Relaxed structures from a DFT study of SiCl2SiCl3 adsorbed on Si-terminated C49-TiSi2(021) (axes a < c < b)

They can include metastable forms and reference structures, such as a clean host or a free molecule. Learned potentials proposed many of the starting structures, and made any amorphous part.

A slab (Cl5Si62Ti30), relaxed in rev-vdW-DF2 with the first 50 atoms held:
97
Lattice="11.7086 0 0 -1.6479 11.592 0 0 0 27.5" pbc="T T F"
Si 1.822 2.099 6
Si 10.859 4.418 6
Si 8.188 6.736 6
Si 5.517 9.055 6
Si 2.845 11.373 6
Si 8.806 2.053 6.371
Si 6.135 4.371 6.371
Si 3.464 6.689 6.371
Si 0.793 9.008 6.371
Si 9.83 11.326 6.371
Ti 7.108 0.096 7.026
Ti 4.437 2.414 7.026
Ti 1.766 4.732 7.026
Ti -0.906 7.051 7.026
Ti 8.132 9.369 7.026
Ti 11.299 2.226 7.299
Ti 8.627 4.544 7.299
Ti 5.956 6.863 7.299
Ti 3.285 9.181 7.299
Ti 0.614 11.499 7.299
Si 9.6 0.269 7.954
Si 6.929 2.587 7.954
Si 4.258 4.906 7.954
Si 1.586 7.224 7.954
Si -1.085 9.543 7.954
Si 4.876 0.222 8.325
Si 2.205 2.541 8.325
Si -0.466 4.859 8.325
Si 8.571 7.177 8.325
Si 5.9 9.496 8.325
Si 0.732 0.844 9.162
Si 9.77 3.162 9.162
Si 7.098 5.481 9.162
Si 4.427 7.799 9.162
Si 1.756 10.117 9.162
Si 7.717 0.797 9.533
Si 5.045 3.115 9.533
Si 2.374 5.434 9.533
Si -0.297 7.752 9.533
Si 8.74 10.07 9.533
Ti 3.347 1.158 10.188
Ti 0.676 3.477 10.188
Ti 9.713 5.795 10.188
Ti 7.042 8.114 10.188
Ti 4.371 10.432 10.188
Ti 10.209 0.97 10.46
Ti 7.538 3.289 10.46
Ti 4.866 5.607 10.46
Ti 2.195 7.926 10.46
Ti -0.476 10.244 10.46
Si 5.844 1.337 11.134
Si 3.171 3.655 11.134
Si 0.503 5.975 11.136
Si 6.866 10.619 11.132
Si 9.542 8.293 11.15
Si 1.149 1.324 11.514
Si 10.183 3.632 11.511
Si 7.486 5.925 11.485
Si 4.836 8.274 11.505
Si 2.171 10.6 11.509
Si 8.713 1.931 12.325
Si 6.03 4.249 12.325
Si 3.358 6.578 12.318
Si 0.705 8.902 12.312
Si 9.737 11.222 12.321
Si 3.928 1.826 12.808
Si 1.254 4.14 12.814
Si 7.614 8.805 12.825
Si 4.943 11.103 12.81
Si 10.313 6.457 12.859
Ti 11.249 2.168 13.338
Ti 8.581 4.47 13.318
Ti 5.882 6.801 13.306
Ti 3.239 9.125 13.32
Ti 0.572 11.45 13.335
Ti 6.463 2.05 13.618
Ti 3.79 4.368 13.617
Ti 1.115 6.689 13.62
Ti 10.184 9.028 13.593
Ti 7.482 11.31 13.624
Si 8.366 6.998 14.257
Si 5.778 9.38 14.337
Si 4.791 0.133 14.368
Si 2.133 2.443 14.367
Si -0.537 4.738 14.38
Si 8.886 2.149 14.64
Si 6.227 4.481 14.64
Si 3.548 6.786 14.633
Si 0.903 9.111 14.62
Si 9.916 11.424 14.636
Si 8.517 7.326 16.588
Cl 10.374 8.069 17.189
Cl 8.302 5.439 17.454
Cl 7.249 10.662 17.595
Cl 5.085 8.088 17.725
Si 7.062 8.638 17.923
Cl 7.607 8.284 19.872

A slab (Cl5Si62Ti30), relaxed in rev-vdW-DF2 with the first 50 atoms held:
97
Lattice="11.7086 0 0 -1.6479 11.592 0 0 0 27.5" pbc="T T F"
Si 1.822 2.099 6
Si 10.859 4.418 6
Si 8.188 6.736 6
Si 5.517 9.055 6
Si 2.845 11.373 6
Si 8.806 2.053 6.371
Si 6.135 4.371 6.371
Si 3.464 6.689 6.371
Si 0.793 9.008 6.371
Si 9.83 11.326 6.371
Ti 7.108 0.096 7.026
Ti 4.437 2.414 7.026
Ti 1.766 4.732 7.026
Ti -0.906 7.051 7.026
Ti 8.132 9.369 7.026
Ti 11.299 2.226 7.299
Ti 8.627 4.544 7.299
Ti 5.956 6.863 7.299
Ti 3.285 9.181 7.299
Ti 0.614 11.499 7.299
Si 9.6 0.269 7.954
Si 6.929 2.587 7.954
Si 4.258 4.906 7.954
Si 1.586 7.224 7.954
Si -1.085 9.543 7.954
Si 4.876 0.222 8.325
Si 2.205 2.541 8.325
Si -0.466 4.859 8.325
Si 8.571 7.177 8.325
Si 5.9 9.496 8.325
Si 0.732 0.844 9.162
Si 9.77 3.162 9.162
Si 7.098 5.481 9.162
Si 4.427 7.799 9.162
Si 1.756 10.117 9.162
Si 7.717 0.797 9.533
Si 5.045 3.115 9.533
Si 2.374 5.434 9.533
Si -0.297 7.752 9.533
Si 8.74 10.07 9.533
Ti 3.347 1.158 10.188
Ti 0.676 3.477 10.188
Ti 9.713 5.795 10.188
Ti 7.042 8.114 10.188
Ti 4.371 10.432 10.188
Ti 10.209 0.97 10.46
Ti 7.538 3.289 10.46
Ti 4.866 5.607 10.46
Ti 2.195 7.926 10.46
Ti -0.476 10.244 10.46
Si 5.844 1.336 11.134
Si 3.172 3.656 11.134
Si 0.509 5.973 11.132
Si 6.868 10.613 11.136
Si 9.539 8.296 11.15
Si 1.152 1.323 11.509
Si 10.183 3.634 11.505
Si 7.484 5.926 11.485
Si 4.834 8.274 11.51
Si 2.172 10.597 11.514
Si 8.711 1.932 12.318
Si 6.03 4.25 12.325
Si 3.357 6.58 12.325
Si 0.703 8.901 12.321
Si 9.738 11.225 12.312
Si 3.927 1.828 12.808
Si 1.259 4.138 12.81
Si 10.317 6.46 12.825
Si 4.946 11.098 12.815
Si 7.612 8.801 12.859
Ti 11.249 2.173 13.32
Ti 8.578 4.463 13.306
Ti 5.889 6.806 13.318
Ti 3.234 9.124 13.338
Ti 0.571 11.451 13.335
Ti 6.463 2.049 13.617
Ti 3.791 4.369 13.618
Ti 1.107 6.681 13.623
Ti 10.176 9.034 13.592
Ti 7.489 11.319 13.62
Si -0.564 4.723 14.337
Si 8.422 6.949 14.257
Si 4.789 0.137 14.367
Si 2.129 2.444 14.368
Si 5.79 9.408 14.38
Si 8.89 2.149 14.633
Si 6.231 4.478 14.64
Si 3.548 6.782 14.64
Si 0.877 9.107 14.636
Si 9.917 11.449 14.62
Si 8.724 7.147 16.587
Cl 9.185 9.092 17.192
Cl 6.891 6.652 17.457
Cl 0.503 6.377 17.587
Cl 9.977 3.863 17.723
Si 10.236 5.899 17.918
Cl 9.809 6.391 19.866

A slab (Cl5Si62Ti30), relaxed in rev-vdW-DF2 with the first 50 atoms held:
97
Lattice="11.7086 0 0 -1.6479 11.592 0 0 0 27.5" pbc="T T F"
Si 1.822 2.099 6
Si 10.859 4.418 6
Si 8.188 6.736 6
Si 5.517 9.055 6
Si 2.845 11.373 6
Si 8.806 2.053 6.371
Si 6.135 4.371 6.371
Si 3.464 6.689 6.371
Si 0.793 9.008 6.371
Si 9.83 11.326 6.371
Ti 7.108 0.096 7.026
Ti 4.437 2.414 7.026
Ti 1.766 4.732 7.026
Ti -0.906 7.051 7.026
Ti 8.132 9.369 7.026
Ti 11.299 2.226 7.299
Ti 8.627 4.544 7.299
Ti 5.956 6.863 7.299
Ti 3.285 9.181 7.299
Ti 0.614 11.499 7.299
Si 9.6 0.269 7.954
Si 6.929 2.587 7.954
Si 4.258 4.906 7.954
Si 1.586 7.224 7.954
Si -1.085 9.543 7.954
Si 4.876 0.222 8.325
Si 2.205 2.541 8.325
Si -0.466 4.859 8.325
Si 8.571 7.177 8.325
Si 5.9 9.496 8.325
Si 0.732 0.844 9.162
Si 9.77 3.162 9.162
Si 7.098 5.481 9.162
Si 4.427 7.799 9.162
Si 1.756 10.117 9.162
Si 7.717 0.797 9.533
Si 5.045 3.115 9.533
Si 2.374 5.434 9.533
Si -0.297 7.752 9.533
Si 8.74 10.07 9.533
Ti 3.347 1.158 10.188
Ti 0.676 3.477 10.188
Ti 9.713 5.795 10.188
Ti 7.042 8.114 10.188
Ti 4.371 10.432 10.188
Ti 10.209 0.97 10.46
Ti 7.538 3.289 10.46
Ti 4.866 5.607 10.46
Ti 2.195 7.926 10.46
Ti -0.476 10.244 10.46
Si 5.85 1.333 11.127
Si 3.174 3.656 11.14
Si 0.497 5.98 11.127
Si 9.534 8.29 11.135
Si 6.866 10.605 11.135
Si 1.137 1.31 11.512
Si 10.18 3.64 11.515
Si 7.506 5.952 11.515
Si 4.836 8.269 11.515
Si 2.171 10.591 11.516
Si 8.716 1.943 12.329
Si 6.029 4.247 12.311
Si 3.356 6.567 12.311
Si 0.697 8.903 12.329
Si 9.73 11.211 12.326
Si 3.96 1.814 12.814
Si 1.239 4.176 12.814
Si 10.273 6.466 12.797
Si 7.612 8.77 12.81
Si 4.956 11.081 12.798
Ti 11.25 2.177 13.349
Ti 8.564 4.485 13.341
Ti 5.896 6.794 13.333
Ti 3.235 9.11 13.341
Ti 0.572 11.444 13.349
Ti 6.474 2.036 13.611
Ti 1.105 6.696 13.611
Ti 10.146 8.995 13.615
Ti 7.478 11.31 13.615
Ti 3.786 4.362 13.673
Si 2.078 2.395 14.239
Si 4.818 0.103 14.357
Si -0.576 4.785 14.356
Si 8.479 7.072 14.37
Si 5.808 9.389 14.37
Si 8.891 2.135 14.65
Si 6.218 4.461 14.634
Si 3.541 6.784 14.634
Si 9.889 11.394 14.646
Si 0.863 9.103 14.65
Si 3.366 3.881 16.267
Cl 3.974 2.039 17.139
Cl 1.457 4.233 17.132
Cl 6.607 5.053 17.609
Cl 4.1 7.255 17.592
Si 4.534 5.222 17.852
Cl 4.134 4.785 19.816

A slab (Cl5Si62Ti30), relaxed in rev-vdW-DF2 with the first 50 atoms held:
97
Lattice="11.7086 0 0 -1.6479 11.592 0 0 0 27.5" pbc="T T F"
Si 1.822 2.099 6
Si 10.859 4.418 6
Si 8.188 6.736 6
Si 5.517 9.055 6
Si 2.845 11.373 6
Si 8.806 2.053 6.371
Si 6.135 4.371 6.371
Si 3.464 6.689 6.371
Si 0.793 9.008 6.371
Si 9.83 11.326 6.371
Ti 7.108 0.096 7.026
Ti 4.437 2.414 7.026
Ti 1.766 4.732 7.026
Ti -0.906 7.051 7.026
Ti 8.132 9.369 7.026
Ti 11.299 2.226 7.299
Ti 8.627 4.544 7.299
Ti 5.956 6.863 7.299
Ti 3.285 9.181 7.299
Ti 0.614 11.499 7.299
Si 9.6 0.269 7.954
Si 6.929 2.587 7.954
Si 4.258 4.906 7.954
Si 1.586 7.224 7.954
Si -1.085 9.543 7.954
Si 4.876 0.222 8.325
Si 2.205 2.541 8.325
Si -0.466 4.859 8.325
Si 8.571 7.177 8.325
Si 5.9 9.496 8.325
Si 0.732 0.844 9.162
Si 9.77 3.162 9.162
Si 7.098 5.481 9.162
Si 4.427 7.799 9.162
Si 1.756 10.117 9.162
Si 7.717 0.797 9.533
Si 5.045 3.115 9.533
Si 2.374 5.434 9.533
Si -0.297 7.752 9.533
Si 8.74 10.07 9.533
Ti 3.347 1.158 10.188
Ti 0.676 3.477 10.188
Ti 9.713 5.795 10.188
Ti 7.042 8.114 10.188
Ti 4.371 10.432 10.188
Ti 10.209 0.97 10.46
Ti 7.538 3.289 10.46
Ti 4.866 5.607 10.46
Ti 2.195 7.926 10.46
Ti -0.476 10.244 10.46
Si 5.844 1.337 11.134
Si 3.171 3.655 11.134
Si 0.503 5.975 11.137
Si 6.866 10.619 11.132
Si 9.542 8.293 11.15
Si 1.148 1.323 11.514
Si 10.183 3.632 11.51
Si 7.486 5.925 11.485
Si 4.835 8.275 11.505
Si 2.171 10.6 11.509
Si 8.713 1.932 12.325
Si 6.03 4.249 12.325
Si 3.358 6.578 12.318
Si 0.705 8.902 12.312
Si 9.737 11.222 12.321
Si 3.928 1.826 12.808
Si 1.254 4.14 12.815
Si 7.615 8.805 12.824
Si 4.943 11.103 12.81
Si 10.313 6.457 12.86
Ti 11.25 2.168 13.338
Ti 8.581 4.47 13.318
Ti 5.882 6.802 13.305
Ti 3.24 9.125 13.32
Ti 0.572 11.45 13.335
Ti 6.463 2.05 13.618
Ti 3.79 4.368 13.617
Ti 1.115 6.689 13.62
Ti 10.184 9.028 13.593
Ti 7.482 11.31 13.623
Si 8.365 6.999 14.257
Si 5.779 9.379 14.337
Si 4.791 0.133 14.368
Si 2.133 2.443 14.367
Si -0.538 4.739 14.38
Si 8.886 2.149 14.64
Si 6.228 4.481 14.64
Si 3.548 6.785 14.633
Si 0.903 9.111 14.62
Si 9.916 11.424 14.636
Si 8.513 7.343 16.585
Cl 10.369 8.09 17.185
Cl 8.296 5.46 17.462
Cl 7.244 10.684 17.584
Cl 5.081 8.108 17.721
Si 7.058 8.66 17.914
Cl 7.606 8.309 19.863

A slab (Cl5Si62Ti30), relaxed in rev-vdW-DF2 with the first 50 atoms held:
97
Lattice="11.7086 0 0 -1.6479 11.592 0 0 0 27.5" pbc="T T F"
Si 1.822 2.099 6
Si 10.859 4.418 6
Si 8.188 6.736 6
Si 5.517 9.055 6
Si 2.845 11.373 6
Si 8.806 2.053 6.371
Si 6.135 4.371 6.371
Si 3.464 6.689 6.371
Si 0.793 9.008 6.371
Si 9.83 11.326 6.371
Ti 7.108 0.096 7.026
Ti 4.437 2.414 7.026
Ti 1.766 4.732 7.026
Ti -0.906 7.051 7.026
Ti 8.132 9.369 7.026
Ti 11.299 2.226 7.299
Ti 8.627 4.544 7.299
Ti 5.956 6.863 7.299
Ti 3.285 9.181 7.299
Ti 0.614 11.499 7.299
Si 9.6 0.269 7.954
Si 6.929 2.587 7.954
Si 4.258 4.906 7.954
Si 1.586 7.224 7.954
Si -1.085 9.543 7.954
Si 4.876 0.222 8.325
Si 2.205 2.541 8.325
Si -0.466 4.859 8.325
Si 8.571 7.177 8.325
Si 5.9 9.496 8.325
Si 0.732 0.844 9.162
Si 9.77 3.162 9.162
Si 7.098 5.481 9.162
Si 4.427 7.799 9.162
Si 1.756 10.117 9.162
Si 7.717 0.797 9.533
Si 5.045 3.115 9.533
Si 2.374 5.434 9.533
Si -0.297 7.752 9.533
Si 8.74 10.07 9.533
Ti 3.347 1.158 10.188
Ti 0.676 3.477 10.188
Ti 9.713 5.795 10.188
Ti 7.042 8.114 10.188
Ti 4.371 10.432 10.188
Ti 10.209 0.97 10.46
Ti 7.538 3.289 10.46
Ti 4.866 5.607 10.46
Ti 2.195 7.926 10.46
Ti -0.476 10.244 10.46
Si 5.843 1.337 11.132
Si 3.175 3.656 11.136
Si 0.501 5.974 11.148
Si 9.539 8.295 11.136
Si 6.867 10.61 11.132
Si 1.146 1.316 11.511
Si 10.157 3.609 11.488
Si 7.508 5.956 11.511
Si 4.846 8.282 11.512
Si 2.175 10.6 11.512
Si 8.703 1.933 12.322
Si 6.03 4.262 12.321
Si 3.38 6.585 12.315
Si 0.701 8.91 12.315
Si 9.737 11.207 12.321
Si 3.93 1.819 12.804
Si 1.276 4.141 12.849
Si 10.286 6.483 12.849
Si 7.614 8.783 12.804
Si 4.951 11.101 12.803
Ti 11.252 2.152 13.323
Ti 8.561 4.488 13.323
Ti 5.907 6.808 13.332
Ti 3.244 9.134 13.331
Ti 0.566 11.443 13.332
Ti 6.461 2.049 13.612
Ti 3.783 4.365 13.621
Ti 1.145 6.715 13.572
Ti 10.155 8.997 13.621
Ti 7.485 11.322 13.612
Si -0.634 4.665 14.289
Si 4.804 0.125 14.365
Si 2.133 2.406 14.361
Si 8.448 7.088 14.361
Si 5.814 9.411 14.364
Si 8.89 2.149 14.635
Si 6.217 4.461 14.637
Si 3.549 6.791 14.628
Si 0.881 9.106 14.628
Si 9.908 11.419 14.637
Si -0.308 5.036 16.605
Cl 1.648 4.734 17.247
Cl -0.887 6.927 17.25
Cl 10.688 1.656 17.815
Cl 8.16 3.853 17.813
Si 10.194 3.641 18.075
Cl 10.646 4.164 20.006
